Relaxed point defects in CuBC4N4 (P-43m)

Each is one defect in a periodic cell, named by the atoms that it adds and removes. Nearby atoms may have rearranged, and its site needn't be the most stable one. Unless it was free, the lattice is the bulk crystal's, which may come from another functional.

One interstitial H atom (B8C32Cu8HN32, charge +1), loosely relaxed in r2SCAN:
81
Lattice="10.7706 0 0 0 10.7706 0 0 0 10.7706" pbc="T T T"
Cu 5.379 5.475 0.08
H 1.596 0.228 0.216
N 1.786 0.957 0.945
N 6.433 1.093 1.112
N 9.645 4.226 1.091
N 4.27 4.353 1.148
N 1.117 6.428 1.121
N 9.494 9.496 1.058
N 4.249 9.617 1.094
N 6.474 6.514 1.245
C 2.058 1.745 1.734
C 7.11 1.762 1.772
C 8.962 3.566 1.755
C 1.788 7.096 1.788
C 3.603 8.932 1.77
C 3.626 3.699 1.853
C 8.9 8.919 1.865
C 7.121 7.146 1.967
B 8.046 2.66 2.672
B 2.695 8.02 2.696
B 2.741 2.775 2.763
B 8.034 8.059 2.87
C 8.966 1.738 3.569
C 1.728 3.623 3.605
C 7.162 3.582 3.599
C 3.613 7.136 3.624
C 1.779 8.95 3.592
C 3.628 1.865 3.686
C 9.002 7.193 3.756
C 7.149 9.009 3.762
N 9.647 1.07 4.226
N 1.11 9.634 4.247
N 4.274 1.161 4.339
N 1.102 4.315 4.29
N 6.51 4.255 4.279
N 4.29 6.484 4.301
N 9.739 6.565 4.387
N 6.49 9.709 4.406
Cu 5.399 5.375 5.388
Cu 10.765 10.755 5.361
Cu 5.378 0.091 5.467
Cu 0.111 5.469 5.463
N 1.112 1.104 6.445
N 6.483 1.243 6.511
N 4.301 4.271 6.503
N 6.521 6.472 6.487
N 9.664 9.642 6.481
N 9.745 4.387 6.56
N 1.199 6.57 6.566
N 4.285 9.769 6.596
C 1.783 1.774 7.111
C 7.13 1.964 7.144
C 3.618 3.6 7.154
C 9.011 3.754 7.19
C 7.184 7.144 7.157
C 8.997 8.976 7.155
C 1.817 7.263 7.258
C 3.621 9.098 7.265
B 2.693 2.678 8.036
B 8.041 2.87 8.057
B 8.085 8.059 8.072
B 2.718 8.178 8.17
C 8.901 1.868 8.928
C 3.599 1.751 8.95
C 1.773 3.574 8.964
C 7.149 3.764 8.999
C 9.001 7.153 8.996
C 7.169 8.97 8.99
C 3.62 7.27 9.087
C 1.808 9.1 9.095
N 9.491 1.061 9.51
N 4.242 1.074 9.638
N 1.104 4.223 9.654
N 6.486 4.41 9.694
N 9.667 6.486 9.672
N 6.496 9.631 9.663
N 4.284 6.597 9.755
N 1.148 9.776 9.772
Cu 10.183 10.375 10.376
Cu 10.766 5.352 10.766
Cu 5.372 10.744 10.758

One interstitial H atom (B8C32Cu8HN32, charge -1), loosely relaxed in r2SCAN:
81
Lattice="10.7706 0 0 0 10.7706 0 0 0 10.7706" pbc="T T T"
Cu 0.032 0.126 0.122
H 2.898 1.077 1.058
N 6.554 1.062 1.083
N 4.277 4.295 1.116
N 9.648 4.301 1.085
N 1.107 6.506 1.084
N 6.527 6.525 1.08
N 4.298 9.632 1.115
N 9.667 9.682 1.116
N 0.829 1.374 1.365
C 2.037 1.586 1.573
C 7.227 1.731 1.746
C 3.634 3.639 1.829
C 9.026 3.589 1.751
C 1.777 7.164 1.761
C 7.192 7.179 1.768
C 3.624 8.964 1.78
C 9.002 9.005 1.785
B 2.723 2.689 2.68
B 8.136 2.652 2.656
B 2.691 8.065 2.683
B 8.096 8.09 2.697
C 9.021 1.74 3.593
C 3.635 1.837 3.628
C 1.747 3.553 3.553
C 7.2 3.555 3.561
C 3.605 7.129 3.575
C 9.008 7.167 3.602
C 1.794 8.969 3.62
C 7.165 8.981 3.616
N 1.06 4.214 4.218
N 6.52 4.218 4.224
N 4.273 6.448 4.231
N 4.278 1.125 4.284
N 9.643 1.073 4.304
N 9.685 6.505 4.27
N 1.128 9.623 4.305
N 6.488 9.638 4.29
Cu 5.382 5.308 5.318
Cu 0.028 5.385 5.382
Cu 0 10.737 5.392
Cu 5.385 10.767 5.393
N 6.494 6.432 6.446
N 1.111 1.072 6.5
N 6.523 1.09 6.51
N 4.273 4.222 6.46
N 9.68 4.279 6.5
N 1.141 6.508 6.5
N 9.654 9.61 6.488
N 4.259 9.665 6.523
C 3.602 3.567 7.139
C 7.152 7.108 7.119
C 8.966 8.943 7.139
C 1.779 1.75 7.16
C 7.187 1.776 7.168
C 9.004 3.61 7.162
C 1.753 7.205 7.197
C 3.568 9.024 7.199
B 8.043 8.035 8.043
B 2.687 2.672 8.068
B 8.094 2.699 8.083
B 2.638 8.14 8.131
C 3.626 1.769 8.963
C 9 1.795 9.007
C 1.787 3.605 8.974
C 7.169 3.624 8.974
C 8.966 7.129 8.951
C 3.565 7.208 9.017
C 7.124 8.946 8.954
C 1.741 9.065 9.052
N 4.309 1.105 9.622
N 1.121 4.288 9.629
N 6.495 4.301 9.63
N 9.652 6.478 9.619
N 6.459 9.613 9.629
N 9.667 1.129 9.685
N 4.257 6.533 9.658
N 1.099 9.752 9.736
Cu 0.005 5.389 10.747
Cu 5.389 5.403 10.76
Cu 5.385 10.76 10.766

One interstitial H atom (B8C32Cu8HN32, charge +1), loosely relaxed in HSE06:
81
Lattice="10.7706 0 0 0 10.7706 0 0 0 10.7706" pbc="T T T"
Cu 5.383 5.464 0.07
H 1.601 0.223 0.217
N 1.791 0.951 0.945
N 6.462 1.102 1.113
N 9.647 4.207 1.095
N 1.123 6.455 1.125
N 9.491 9.483 1.085
N 4.233 9.611 1.101
N 4.263 4.33 1.16
N 6.473 6.508 1.277
C 2.067 1.734 1.729
C 7.131 1.764 1.774
C 8.967 3.556 1.758
C 1.789 7.115 1.793
C 3.595 8.931 1.776
C 3.618 3.68 1.855
C 8.896 8.906 1.88
C 7.12 7.14 1.987
B 8.052 2.665 2.676
B 2.727 2.756 2.75
B 2.694 8.028 2.697
B 8.028 8.057 2.875
C 8.97 1.747 3.566
C 1.717 3.596 3.59
C 7.168 3.58 3.595
C 3.603 7.136 3.611
C 1.785 8.954 3.583
C 3.618 1.864 3.677
C 8.983 7.189 3.756
C 7.143 9.001 3.753
N 9.651 1.083 4.214
N 1.12 9.638 4.227
N 4.263 1.171 4.328
N 6.518 4.249 4.267
N 1.094 4.281 4.273
N 4.274 6.485 4.28
N 9.717 6.564 4.381
N 6.486 9.699 4.386
Cu 5.41 5.372 5.39
Cu 10.766 10.748 5.359
Cu 5.381 0.082 5.462
Cu 0.128 5.455 5.451
N 1.117 1.112 6.47
N 6.477 1.281 6.508
N 4.275 4.262 6.503
N 6.531 6.491 6.505
N 9.666 9.641 6.511
N 9.726 4.376 6.56
N 1.218 6.583 6.579
N 4.279 9.762 6.61
C 1.784 1.778 7.129
C 7.125 1.988 7.141
C 3.599 3.596 7.152
C 8.994 3.753 7.188
C 7.192 7.157 7.17
C 9 8.978 7.175
C 1.827 7.274 7.267
C 3.619 9.097 7.276
B 2.69 2.681 8.042
B 8.036 2.876 8.056
B 8.09 8.067 8.079
B 2.723 8.183 8.176
C 3.591 1.759 8.945
C 8.898 1.881 8.909
C 1.781 3.565 8.97
C 7.15 3.756 8.997
C 9.002 7.164 8.987
C 7.17 8.968 8.981
C 3.623 7.284 9.088
C 1.827 9.103 9.095
N 9.489 1.086 9.49
N 4.229 1.085 9.626
N 6.5 9.627 9.644
N 1.115 4.207 9.656
N 6.491 4.391 9.692
N 9.669 6.504 9.653
N 4.282 6.616 9.75
N 1.179 9.777 9.772
Cu 10.19 10.394 10.396
Cu 5.362 10.736 10.749
Cu 10.767 5.348 10.762

One interstitial H atom (B8C32Cu8HN32, atomic moments summing to 0.8 μB), loosely relaxed in HSE06:
81
Lattice="10.7706 0 0 0 10.7706 0 0 0 10.7706" pbc="T T T"
Cu 0.149 0.143 0.041
Cu 5.34 5.33 0.013
Cu 10.756 5.372 0.009
Cu 5.371 10.76 0.002
N 4.156 4.15 1.02
N 6.493 1.117 1.112
N 1.247 1.237 1.095
N 9.636 4.262 1.145
N 1.107 6.504 1.114
N 6.485 6.483 1.103
N 4.253 9.647 1.136
N 9.742 9.745 1.1
C 3.488 3.485 1.682
C 7.184 7.185 1.69
C 9.042 9.047 1.69
C 7.146 1.785 1.783
C 8.969 3.601 1.809
C 1.772 7.165 1.781
C 3.586 8.986 1.801
C 1.559 1.584 2.237
B 8.113 8.113 2.565
B 2.665 2.668 2.742
B 8.048 2.689 2.7
B 2.677 8.067 2.696
H 1.03 1.115 3.095
C 9.015 7.213 3.491
C 7.21 9.014 3.489
C 8.934 1.773 3.624
C 3.664 1.854 3.643
C 7.143 3.604 3.601
C 1.867 3.681 3.641
C 3.589 7.165 3.604
C 1.762 8.959 3.615
N 9.661 6.559 4.183
N 6.556 9.659 4.182
N 9.594 1.101 4.286
N 4.342 1.177 4.281
N 6.481 4.267 4.267
N 1.19 4.36 4.279
N 4.249 6.502 4.272
N 1.091 9.617 4.279
Cu 5.357 5.374 5.397
Cu 10.767 5.465 5.353
Cu 5.46 10.764 5.352
Cu 10.741 10.752 5.393
N 1.101 1.113 6.494
N 6.589 1.097 6.494
N 4.238 4.26 6.523
N 9.652 4.328 6.475
N 6.481 6.494 6.513
N 1.095 6.595 6.499
N 4.329 9.649 6.479
N 9.629 9.636 6.521
C 9.003 3.657 7.148
C 1.763 1.773 7.164
C 7.23 1.786 7.156
C 3.575 3.592 7.185
C 1.788 7.231 7.161
C 7.147 7.156 7.176
C 3.659 9 7.151
C 8.965 8.97 7.182
B 2.668 2.675 8.084
B 8.115 2.727 8.055
B 2.734 8.108 8.061
B 8.058 8.058 8.084
C 3.579 1.763 8.984
C 9.042 1.841 8.969
C 1.76 3.583 8.991
C 7.191 3.616 8.967
C 3.618 7.182 8.975
C 8.969 7.156 8.993
C 1.842 9.031 8.971
C 7.156 8.97 8.991
N 4.252 1.096 9.636
N 9.716 1.188 9.634
N 1.094 4.252 9.648
N 6.512 4.257 9.64
N 4.26 6.502 9.646
N 1.184 9.703 9.634
N 9.632 6.496 9.662
N 6.497 9.635 9.66

One interstitial H atom (B8C32Cu8HN32, charge -1), loosely relaxed in HSE06:
81
Lattice="10.7706 0 0 0 10.7706 0 0 0 10.7706" pbc="T T T"
Cu 0.067 0.177 0.169
H 2.872 1.076 1.069
N 6.562 1.082 1.084
N 4.274 4.297 1.128
N 9.634 4.287 1.089
N 1.112 6.531 1.092
N 6.525 6.525 1.095
N 4.299 9.606 1.108
N 9.655 9.649 1.1
N 0.834 1.422 1.423
C 2.052 1.609 1.607
C 7.235 1.741 1.743
C 3.631 3.643 1.83
C 9.034 3.569 1.756
C 1.781 7.18 1.765
C 7.186 7.177 1.776
C 3.62 8.958 1.773
C 8.997 8.99 1.779
B 8.14 2.647 2.657
B 2.73 2.684 2.676
B 2.7 8.066 2.684
B 8.092 8.084 2.688
C 1.736 3.535 3.531
C 9.038 1.747 3.576
C 3.628 1.838 3.637
C 7.214 3.548 3.559
C 3.602 7.132 3.574
C 9.005 7.184 3.601
C 1.799 8.972 3.598
C 7.177 8.98 3.606
N 1.05 4.19 4.187
N 6.542 4.208 4.219
N 4.272 6.46 4.224
N 4.272 1.136 4.29
N 9.637 1.079 4.293
N 9.669 6.527 4.272
N 1.132 9.616 4.279
N 6.506 9.626 4.281
Cu 5.391 5.313 5.321
Cu 0.039 5.363 5.357
Cu 0.009 10.738 5.392
Cu 5.378 10.756 5.398
N 1.107 1.085 6.536
N 6.53 1.1 6.519
N 4.269 4.216 6.465
N 9.668 4.278 6.519
N 1.13 6.514 6.507
N 6.492 6.454 6.458
N 9.648 9.601 6.496
N 4.242 9.655 6.543
C 3.597 3.569 7.138
C 7.143 7.123 7.13
C 8.964 8.942 7.145
C 1.773 1.758 7.187
C 7.189 1.782 7.171
C 9.005 3.606 7.176
C 1.736 7.207 7.199
C 3.549 9.024 7.212
B 8.049 8.031 8.037
B 2.697 2.675 8.07
B 8.089 2.699 8.08
B 2.621 8.132 8.125
C 8.965 7.138 8.947
C 7.145 8.936 8.946
C 3.621 1.766 8.961
C 8.994 1.783 8.981
C 1.799 3.591 8.981
C 7.169 3.614 8.973
C 3.55 7.222 9.017
C 1.735 9.056 9.044
N 4.304 1.102 9.605
N 9.651 1.106 9.643
N 1.135 4.272 9.626
N 6.5 4.291 9.62
N 9.649 6.491 9.608
N 6.49 9.603 9.616
N 4.242 6.554 9.65
N 1.104 9.738 9.727
Cu 0.009 5.386 10.749
Cu 5.374 5.407 10.75
Cu 5.401 10.752 10.757

One B vacancy (B7C32Cu8N32, net moment 0.6 μB), relaxed in r2SCAN:
79
Lattice="10.7706 0 0 0 10.7706 0 10.7706 10.7706 10.7706" pbc="T T T"
Cu 5.23 5.182 0.056
Cu 0.397 11.114 0.351
N 4.004 3.895 0.92
N 9.671 4.173 1.012
N 1.146 6.38 1.004
N 4.268 9.555 1.04
N 6.43 6.408 1.101
N 6.465 11.841 1.078
N 9.816 9.812 1.203
C 3.357 3.025 1.331
N 1.713 12.022 1.259
C 7.138 7.157 1.626
C 9.014 3.522 1.699
C 1.808 7.025 1.691
C 3.612 8.874 1.699
C 9.062 9.083 1.687
C 7.155 12.494 1.731
C 2.681 12.597 1.834
B 8.055 8.133 2.515
B 2.708 7.942 2.614
B 8.104 13.395 2.632
C 3.357 12.094 3.033
C 7.099 9.067 3.391
C 3.64 7.056 3.533
C 8.906 7.24 3.524
C 12.549 8.847 3.524
C 9.014 12.462 3.529
C 7.215 14.32 3.557
C 12.492 14.55 3.787
N 4.004 11.683 3.903
N 6.421 9.721 4.058
N 4.33 6.429 4.209
N 11.875 9.509 4.185
N 9.671 11.775 4.181
N 6.562 14.992 4.229
N 9.488 6.603 4.291
N 11.76 15.193 4.43
Cu 5.23 10.819 5.189
Cu 10.789 10.658 5.284
Cu 5.435 16.095 5.332
Cu 10.575 16.26 5.497
N 9.661 9.599 6.442
N 14.971 9.662 6.42
N 11.916 11.767 6.387
N 6.43 11.864 6.416
N 15.1 14.972 6.437
N 6.512 17.225 6.462
N 9.488 15.054 6.611
N 11.692 17.412 6.649
C 12.579 12.454 7.033
C 9 8.943 7.12
C 14.361 9.006 7.148
C 14.41 14.296 7.064
C 7.171 17.893 7.13
C 17.909 12.389 7.164
C 8.906 14.287 7.248
C 12.439 18.033 7.27
B 13.479 13.377 7.95
B 8.09 18.803 8.04
B 18.825 13.277 8.141
B 13.466 18.893 8.13
C 14.383 12.462 8.882
C 12.549 14.287 8.855
C 9 17.883 8.95
C 14.361 17.911 9.013
C 17.954 19.722 8.959
C 19.833 12.45 9.091
C 17.87 14.154 9.074
C 12.653 19.867 9.104
N 11.875 14.948 9.516
N 15.038 11.802 9.563
N 9.661 17.205 9.607
N 17.294 20.39 9.627
N 17.192 14.821 9.728
N 14.971 17.183 9.67
N 20.586 11.966 9.82
N 12.073 20.571 9.808
Cu 10.789 16.047 10.666
Cu 16.137 21.486 10.723

Zn in place of one Cu atom (B8C32Cu7N32Zn, charge -1), loosely relaxed in r2SCAN:
80
Lattice="10.7706 0 0 0 10.7706 0 0 0 10.7706" pbc="T T T"
Cu 5.379 0.06 0.048
Cu 0.051 5.39 0.033
Cu 5.375 5.364 0.064
N 9.544 9.544 1.039
N 1.076 0.99 1.064
N 4.223 4.226 1.099
N 1.171 6.496 1.149
N 6.492 1.174 1.158
N 9.707 4.302 1.153
N 6.459 6.46 1.198
N 4.289 9.716 1.165
C 1.73 1.689 1.731
C 3.539 3.544 1.737
C 7.167 1.84 1.826
C 9.018 3.647 1.816
C 1.832 7.17 1.821
C 8.936 8.937 1.829
C 3.635 9.024 1.824
C 7.112 7.117 1.895
B 2.624 2.618 2.634
B 8.098 2.744 2.727
B 2.739 8.092 2.731
B 8.045 8.044 2.776
C 1.717 3.538 3.546
C 3.548 1.737 3.566
C 9.013 1.834 3.636
C 1.827 9.007 3.638
C 7.212 3.671 3.652
C 8.987 7.148 3.672
C 3.668 7.208 3.655
C 7.15 8.993 3.668
N 1.074 4.218 4.228
N 4.231 1.1 4.252
N 9.701 1.17 4.288
N 6.566 4.354 4.329
N 9.694 6.492 4.311
N 4.355 6.564 4.33
N 1.167 9.696 4.294
N 6.499 9.707 4.305
Cu 0.042 0.047 5.381
Cu 5.376 0.057 5.379
Cu 0.042 5.361 5.372
Cu 5.463 5.462 5.444
N 1.172 1.176 6.461
N 6.452 1.185 6.488
N 9.697 4.294 6.504
N 4.35 4.352 6.542
N 1.186 6.437 6.476
N 4.303 9.692 6.496
N 9.677 9.693 6.459
N 6.566 6.566 6.557
C 1.836 1.844 7.137
C 7.11 1.885 7.136
C 1.892 7.093 7.12
C 3.671 8.969 7.142
C 3.667 3.672 7.185
C 8.985 3.659 7.158
C 7.224 7.24 7.234
C 9.111 9.132 7.323
B 2.781 8.025 8.039
B 2.741 2.745 8.068
B 8.047 2.766 8.057
B 8.184 8.197 8.186
C 8.95 1.826 8.942
C 1.846 8.934 8.923
C 3.64 1.834 8.993
C 1.827 3.65 8.982
C 7.156 3.653 9.009
C 3.671 7.136 8.991
C 9.109 7.327 9.116
C 7.258 9.103 9.085
N 9.561 1.037 9.546
N 1.064 9.551 9.53
N 4.297 1.174 9.681
N 1.167 4.311 9.667
N 6.502 4.285 9.726
N 4.3 6.486 9.713
N 9.688 6.474 9.678
N 6.442 9.701 9.672
Zn 9.845 9.819 9.816

Zn in place of one Cu atom (B8C32Cu7N32Zn, atomic moments summing to 0.5 μB), loosely relaxed in r2SCAN:
80
Lattice="10.7706 0 0 0 10.7706 0 0 0 10.7706" pbc="T T T"
Cu 5.32 5.319 0.021
Cu 0.064 5.396 0.047
Cu 5.386 0.067 0.051
N 0.987 0.987 1.007
N 4.185 4.182 1.064
N 9.696 4.295 1.134
N 9.609 9.606 1.148
N 4.288 9.7 1.14
N 6.484 1.188 1.178
N 6.423 6.422 1.155
N 1.187 6.489 1.169
C 1.659 1.654 1.669
C 3.495 3.492 1.686
C 7.156 1.856 1.845
C 9.013 3.648 1.809
C 7.084 7.086 1.84
C 1.853 7.158 1.841
C 8.929 8.926 1.812
C 3.643 9.014 1.814
B 2.581 2.576 2.587
B 8.095 2.76 2.741
B 8.021 8.017 2.723
B 2.755 8.093 2.742
C 3.497 1.669 3.5
C 1.676 3.495 3.498
C 9.015 1.833 3.63
C 8.963 7.123 3.624
C 1.829 9.01 3.635
C 7.126 8.955 3.631
C 7.221 3.692 3.667
C 3.69 7.22 3.667
N 4.187 1.041 4.186
N 1.045 4.184 4.184
N 9.701 1.157 4.274
N 6.581 4.378 4.347
N 9.662 6.469 4.277
N 4.378 6.579 4.344
N 1.155 9.697 4.28
N 6.472 9.656 4.282
Cu 5.319 0.008 5.333
Cu 0.006 5.315 5.329
Cu 0.063 0.063 5.378
Cu 5.487 5.487 5.473
N 6.408 1.15 6.446
N 1.153 6.404 6.441
N 1.192 1.189 6.455
N 9.672 4.255 6.49
N 4.261 9.663 6.487
N 9.739 9.745 6.542
N 4.37 4.367 6.56
N 6.589 6.592 6.593
C 7.073 1.836 7.104
C 1.856 1.857 7.13
C 8.965 3.608 7.141
C 1.842 7.068 7.098
C 3.617 8.954 7.138
C 3.686 3.686 7.201
C 9.086 9.095 7.244
C 7.255 7.265 7.26
B 8.019 2.712 8.032
B 2.716 8.011 8.028
B 2.753 2.758 8.072
B 8.178 8.186 8.168
C 8.933 1.808 8.938
C 1.815 8.927 8.934
C 3.642 1.83 8.991
C 7.128 3.607 8.983
C 1.827 3.651 8.988
C 3.608 7.121 8.982
C 9.094 7.266 9.071
C 7.258 9.101 9.073
N 9.615 1.146 9.617
N 1.162 9.613 9.618
N 4.292 1.158 9.675
N 6.473 4.247 9.693
N 1.154 4.302 9.67
N 4.248 6.466 9.691
N 9.752 6.562 9.713
N 6.557 9.758 9.72
Zn 10.566 10.552 10.555

Zn in place of one Cu atom (B16C64Cu15N64Zn, charge +1), loosely relaxed in r2SCAN:
160
Lattice="10.7706 10.7706 0 10.7706 0 -10.7706 0 10.7706 -10.7706" pbc="T T T"
Cu 16.157 16.157 -21.538
N 11.9 11.894 -20.423
N 15.049 15.048 -20.432
N 17.266 17.266 -20.434
N 20.422 20.417 -20.423
C 12.563 12.562 -19.755
C 14.382 14.381 -19.76
C 17.934 17.933 -19.762
C 19.755 19.753 -19.756
B 13.479 13.48 -18.833
B 18.836 18.836 -18.836
C 12.551 8.99 -17.936
C 8.989 12.552 -17.936
C 14.381 12.552 -17.932
C 12.55 14.381 -17.932
C 17.935 14.376 -17.935
C 14.376 17.935 -17.936
C 19.762 17.933 -17.934
C 17.934 19.764 -17.934
N 11.877 9.664 -17.278
N 9.664 11.877 -17.278
N 15.048 11.879 -17.266
N 11.877 15.047 -17.266
N 17.266 15.045 -17.267
N 15.045 17.266 -17.267
N 20.434 17.266 -17.267
N 17.267 20.437 -17.268
Cu 10.77 10.771 -16.155
Cu 16.155 10.775 -16.158
Cu 16.156 16.156 -16.156
Cu 21.538 16.158 -16.158
N 20.432 15.048 -15.05
N 11.883 17.262 -15.051
N 15.053 20.43 -15.053
N 11.882 6.497 -15.045
N 9.658 9.658 -15.049
N 15.044 9.66 -15.045
N 6.499 11.882 -15.046
N 11.884 11.883 -15.048
N 17.264 11.879 -15.049
N 9.66 15.044 -15.045
N 15.045 15.044 -15.045
N 17.267 17.267 -15.045
C 12.55 7.166 -14.376
C 8.991 8.991 -14.377
C 14.376 8.991 -14.376
C 7.167 12.55 -14.376
C 12.55 12.55 -14.376
C 17.931 12.551 -14.382
C 8.992 14.375 -14.376
C 14.376 14.375 -14.376
C 19.76 14.381 -14.383
C 12.557 17.928 -14.385
C 17.936 17.936 -14.375
C 14.387 19.757 -14.386
B 8.078 8.079 -13.462
B 13.462 8.08 -13.462
B 8.079 13.463 -13.462
B 13.463 13.463 -13.462
B 18.832 13.48 -13.481
B 13.485 18.83 -13.483
C 12.551 3.605 -12.55
C 14.376 7.166 -12.55
C 17.935 8.989 -12.551
C 14.377 12.55 -12.55
C 3.604 12.551 -12.551
C 19.753 12.56 -12.566
C 17.931 14.38 -12.551
C 8.989 17.935 -12.552
C 14.386 17.927 -12.556
C 12.567 19.749 -12.565
C 8.991 7.164 -12.55
C 7.163 8.991 -12.549
C 12.55 8.991 -12.55
C 8.991 12.55 -12.55
C 7.165 14.376 -12.549
C 12.549 14.377 -12.549
N 11.876 4.263 -11.876
N 9.658 6.492 -11.883
N 15.045 6.497 -11.882
N 6.491 9.658 -11.882
N 11.881 9.66 -11.881
N 17.277 9.664 -11.877
N 4.263 11.877 -11.877
N 9.66 11.881 -11.881
N 15.049 11.883 -11.883
N 20.423 11.893 -11.903
N 6.497 15.045 -11.881
N 11.882 15.049 -11.883
N 17.265 15.046 -11.878
N 9.663 17.277 -11.878
N 15.052 17.261 -11.883
N 11.9 20.415 -11.9
Cu 10.77 5.386 -10.77
Cu 5.385 10.771 -10.77
Cu 10.771 10.771 -10.771
Cu 16.155 10.771 -10.771
Cu 10.77 16.156 -10.77
Cu 16.158 16.155 -10.774
N 9.663 4.263 -9.664
N 6.498 6.496 -9.66
N 11.883 6.492 -9.658
N 4.264 9.662 -9.664
N 9.66 9.66 -9.661
N 15.048 9.657 -9.658
N 6.493 11.883 -9.658
N 11.882 11.881 -9.66
N 17.279 11.877 -9.664
N 9.658 15.048 -9.659
N 15.046 15.043 -9.661
N 11.878 17.278 -9.664
C 8.989 3.605 -8.989
C 7.167 7.165 -8.992
C 12.55 7.164 -8.991
C 3.605 8.988 -8.989
C 8.991 8.991 -8.992
C 14.376 8.991 -8.991
C 7.164 12.55 -8.991
C 12.551 12.55 -8.991
C 17.937 12.552 -8.989
C 8.991 14.376 -8.991
C 14.377 14.375 -8.993
C 12.552 17.936 -8.989
B 8.072 2.698 -8.072
B 2.697 8.073 -8.072
B 8.078 8.079 -8.079
B 13.462 8.079 -8.078
B 8.078 13.463 -8.078
B 13.462 13.463 -8.079
C 7.161 3.608 -7.161
C 3.608 7.161 -7.161
C 8.991 7.165 -7.166
C 7.165 8.992 -7.166
C 12.549 8.991 -7.163
C 8.991 12.549 -7.164
C 14.376 12.55 -7.167
C 12.549 14.376 -7.166
N 6.492 4.277 -6.493
N 4.277 6.493 -6.494
N 9.659 6.496 -6.498
N 6.496 9.66 -6.498
N 11.882 9.658 -6.492
N 9.658 11.882 -6.492
N 15.046 11.882 -6.499
N 11.881 15.045 -6.497
Cu 5.389 -0.002 -5.389
Cu 5.384 5.385 -5.385
Cu 10.774 5.385 -5.387
Cu 10.77 10.771 -5.385
N 4.276 4.276 -4.277
N 6.494 6.493 -4.277
N 9.663 9.662 -4.264
N 11.877 11.877 -4.262
C 3.608 3.608 -3.608
C 7.162 7.161 -3.608
C 8.988 8.988 -3.605
C 12.552 12.551 -3.604
B 2.697 2.697 -2.696
B 8.072 8.073 -2.697
Zn 10.777 10.767 -0.01

Zn in place of one Cu atom (B8C32Cu7N32Zn, charge +1), loosely relaxed in HSE06:
80
Lattice="10.7706 0 0 0 10.7706 0 0 0 10.7706" pbc="T T T"
Cu 5.385 0 0
Cu 0 5.385 0
Cu 5.387 5.385 0.001
N 1.129 1.124 1.117
N 6.517 1.117 1.117
N 4.262 4.263 1.112
N 9.654 4.254 1.117
N 1.118 6.515 1.117
N 6.512 6.511 1.108
N 9.653 9.646 1.116
N 4.255 9.652 1.117
C 1.788 1.789 1.783
C 7.17 1.787 1.787
C 3.598 3.602 1.778
C 8.984 3.6 1.786
C 1.787 7.17 1.787
C 7.175 7.175 1.773
C 3.601 8.983 1.787
C 8.988 8.986 1.78
B 2.7 2.705 2.701
B 8.072 2.699 2.699
B 2.698 8.073 2.699
B 8.071 8.073 2.697
C 3.597 1.78 3.596
C 8.984 1.787 3.6
C 1.774 3.6 3.598
C 7.166 3.604 3.604
C 3.604 7.167 3.603
C 8.995 7.176 3.594
C 1.786 8.984 3.601
C 7.175 8.998 3.592
N 4.261 1.113 4.257
N 9.653 1.117 4.254
N 1.107 4.262 4.261
N 6.502 4.268 4.268
N 4.268 6.503 4.267
N 9.66 6.512 4.258
N 1.117 9.653 4.255
N 6.513 9.665 4.255
Cu 0 0 5.385
Cu 5.387 0.003 5.381
Cu 5.386 5.386 5.385
Cu 10.767 5.387 5.384
N 1.119 1.117 6.515
N 6.51 1.113 6.507
N 4.268 4.267 6.502
N 9.656 4.263 6.508
N 1.113 6.508 6.506
N 6.504 6.503 6.503
N 4.266 9.657 6.502
N 9.653 9.652 6.515
C 1.788 1.787 7.17
C 7.172 1.779 7.171
C 3.604 3.604 7.166
C 8.99 3.6 7.171
C 1.783 7.17 7.167
C 7.167 7.167 7.167
C 3.605 8.988 7.164
C 8.983 8.983 7.169
B 2.698 2.699 8.072
B 8.068 2.703 8.068
B 2.709 8.065 8.062
B 8.072 8.073 8.073
C 3.601 1.787 8.983
C 8.986 1.785 8.979
C 1.786 3.602 8.983
C 7.172 3.597 8.995
C 3.605 7.169 8.986
C 8.983 7.169 8.983
C 1.794 8.982 8.977
C 7.168 8.984 8.984
N 9.654 1.121 9.637
N 1.131 9.644 9.641
N 4.255 1.117 9.653
N 1.117 4.256 9.653
N 6.51 4.259 9.663
N 4.266 6.507 9.655
N 9.653 6.515 9.653
N 6.514 9.653 9.653
Zn 0.008 -0.001 10.763
